Relaxed surfaces of AlAsZn3S3 (R3m)

Miller indices refer to the conventional cell with roughly a = 3.9 Å, c = 37.7 Å. A slab's termination, or an adsorbate's site, needn't be the most stable one. Unless it was free, the lattice is the bulk crystal's, which may come from another functional.

A (11-20) slab (6 Al, 6 As, 18 S and 18 Zn atoms), relaxed in r2SCAN:
48
Lattice="6.7121 0 0 2.2374 12.5733 0 0 0 23.628" pbc="T T F"
As 2.353 0.747 6.542
S 6.693 7.152 6.936
S 2.23 10.262 6.936
S 4.435 4.066 6.954
Al 2.539 12.47 7.331
Zn 2.457 2.995 7.431
Zn 4.71 6.205 7.508
Zn 6.949 9.298 7.475
Al 3.24 0.064 8.702
Zn 7.779 6.387 8.845
As 5.507 0.876 8.879
Zn 5.538 3.316 8.859
S 1.064 4.081 8.943
Zn 3.301 9.507 8.869
S 3.28 7.207 8.995
S 5.519 10.304 8.957
As 2.191 0.846 10.76
S 4.426 4.094 10.842
S 6.652 7.194 10.816
S 2.164 10.29 10.831
Al 6.633 0.058 10.872
Zn 2.186 3.291 10.884
Zn 4.421 6.402 10.922
Zn 6.642 9.505 10.898
Zn 5.542 3.291 12.744
Zn 7.777 6.402 12.706
Zn 3.286 9.505 12.73
Al 3.277 0.058 12.756
S 1.07 4.094 12.786
S 3.296 7.194 12.812
S 5.52 10.29 12.797
As 5.547 0.846 12.868
S 6.636 7.207 14.633
As 2.151 0.876 14.749
S 4.42 4.081 14.685
S 2.163 10.304 14.671
Zn 2.182 3.316 14.769
Zn 4.423 6.387 14.783
Zn 6.657 9.507 14.759
Al 6.596 0.064 14.926
Zn 1.354 6.205 16.12
Zn 5.813 2.995 16.197
Zn 3.593 9.298 16.153
Al 5.895 12.47 16.297
S 1.079 4.066 16.674
S 3.337 7.152 16.692
S 5.586 10.262 16.692
As 5.709 0.747 17.086

A (1 0 -1 16) slab (6 Al, 6 As, 18 S and 18 Zn atoms), relaxed in r2SCAN with the first 16 atoms held:
48
Lattice="3.8752 0 0 0 21.8737 0 0 0 23.696" pbc="T T F"
Zn 1.938 13.681 10.838
S 0 15.055 10.828
Zn 1.938 2.687 10.919
S 0 4.051 10.924
Al 1.938 8.142 10.939
As 0 9.531 10.907
Zn 1.938 19.125 10.872
S 0 20.49 10.875
Zn 0 -0.002 12.801
S 1.938 1.363 12.804
Zn 0 5.434 12.848
As 1.938 12.277 12.836
Zn 0 16.428 12.767
S 1.938 17.801 12.757
S 1.938 6.797 12.853
Al 0 10.888 12.868
As 0 4.022 6.783
S 0 9.691 6.905
S 0 15.15 6.942
S 0 20.569 6.949
Zn 1.938 8.627 7.433
Al 1.938 2.886 7.494
Zn 1.938 14.091 7.469
Zn 1.938 19.485 7.484
Al 0 5.324 8.897
Zn 0 10.965 8.852
S 1.938 12.325 8.908
Zn 0 16.389 8.897
Zn 0 21.721 8.931
S 1.938 1.255 9.04
As 1.938 6.733 8.955
S 1.938 17.768 8.958
S 0 20.477 14.615
S 0 4.029 14.701
Zn 1.938 2.652 14.797
Zn 1.938 8.139 14.841
S 0 9.491 14.776
Al 1.938 13.703 14.837
As 0 15.111 14.844
Zn 1.938 19.062 14.815
Zn 0 0.279 16.142
Zn 0 5.76 16.185
Zn 0 11.298 16.204
Al 0 16.951 16.417
S 1.938 1.358 16.684
S 1.938 6.811 16.723
S 1.938 12.333 16.74
As 1.938 18.144 17.077

A (11-23) slab (6 Al, 6 As, 18 S and 18 Zn atoms), relaxed in r2SCAN with the first 18 atoms held:
48
Lattice="6.7121 0 0 -1.1187 12.7217 0 0 0 25.058" pbc="T T F"
As 1.119 12.354 10.428
Zn 2.237 2.047 10.8
S 4.475 2.835 10.921
Zn 4.475 5.112 11.272
S 0 5.885 11.391
Zn 0 8.162 11.742
S 2.237 8.933 11.861
Al 2.237 11.245 12.217
As 4.475 12.059 12.343
Zn 5.593 1.752 12.715
S 1.119 2.54 12.836
Zn 1.119 4.817 13.187
S 3.356 5.59 13.306
Zn 3.356 7.867 13.657
S 5.593 8.638 13.776
Al 5.593 10.95 14.132
As 1.119 11.764 14.258
Zn 2.237 1.457 14.63
S 4.634 3.426 7.001
S 0.127 6.483 7.507
Zn 2.687 3.177 7.814
Zn 4.877 5.493 7.923
S 2.309 9.498 7.979
As 4.664 12.53 8.073
Zn 0.297 8.546 8.385
Al 2.595 11.612 8.72
Zn 5.45 2.042 8.896
S 0.982 3.146 9.105
Zn 1.084 5.491 9.388
S 3.359 6.186 9.485
Zn 3.351 8.501 9.833
S 5.573 9.275 9.983
Al 5.517 11.641 10.192
S 4.482 2.266 14.706
S -0.026 5.359 15.142
Zn 4.477 4.535 15.183
S 2.21 8.444 15.586
Zn 0.021 7.623 15.668
Zn 5.961 1.065 16.061
As 4.472 11.436 16.239
Al 2.116 10.756 16.316
Zn 1.425 4.168 16.464
S 1.218 1.965 16.663
Zn 3.589 7.265 16.974
S 3.386 5.032 17.148
S 5.607 8.03 17.628
Al -0.627 10.267 17.639
As 1.369 10.95 18.521
